Relaxed crystal structures

Mn8Al19 (Cm), no spin, relaxed in r2SCAN:
{"group": "Cm", "cell": {"a": 12.772, "b": 7.394, "c": 7.912, "beta": 90.12}, "sites": [["Mn", "2a", 0, 0, 0], ["Mn", "2a", 0.0922, 0, 0.6783], ["Mn", "2a", 0.3237, 0, 0.1858], ["Mn", "2a", 0.5531, 0, 0.683], ["Mn", "4b", 0.1467, 0.1818, 0.1828], ["Mn", "4b", 0.2456, 0.1796, 0.6831], ["Al", "2a", 0.2017, 0, 0.9429], ["Al", "2a", 0.2032, 0, 0.4249], ["Al", "2a", 0.3965, 0, 0.8624], ["Al", "2a", 0.3998, 0, 0.5034], ["Al", "2a", 0.6613, 0, 0.1796], ["Al", "2a", 0.7436, 0, 0.6801], ["Al", "2a", 0.9995, 0, 0.3521], ["Al", "4b", 0.0973, 0.2889, 0.895], ["Al", "4b", 0.1, 0.2976, 0.4698], ["Al", "4b", 0.3046, 0.3012, 0.3708], ["Al", "4b", 0.3105, 0.3074, 0.9927], ["Al", "4b", 0.4319, 0.3081, 0.6999], ["Al", "4b", 0.4729, 0.1942, 0.169]]}

Mn2Al5 (P63/mmc), no spin, relaxed in r2SCAN:
{"group": "P6_3/mmc", "cell": {"a": 7.542, "c": 7.904}, "sites": [["Mn", "2c", "1/3", "2/3", 0.25], ["Mn", "6h", 0.8805, 0.761, 0.25], ["Al", "2a", 0, 0, 0], ["Al", "6h", 0.5344, 0.0688, 0.25], ["Al", "12k", 0.1961, 0.3922, 0.0511]]}

U2Al (C2/m), relaxed in r2SCAN:
{"group": "C2/m", "cell": {"a": 10.008, "b": 3.708, "c": 3.449, "beta": 104.82}, "sites": [["U", "4i", 0.3158, 0, 0.3851], ["Al", "2a", 0, 0, 0]]}

U2Al (P6/mmm), relaxed in r2SCAN:
{"group": "P6/mmm", "cell": {"a": 4.771, "c": 2.789}, "sites": [["Al", "1a", 0, 0, 0], ["U", "2d", "1/3", "2/3", 0.5]]}
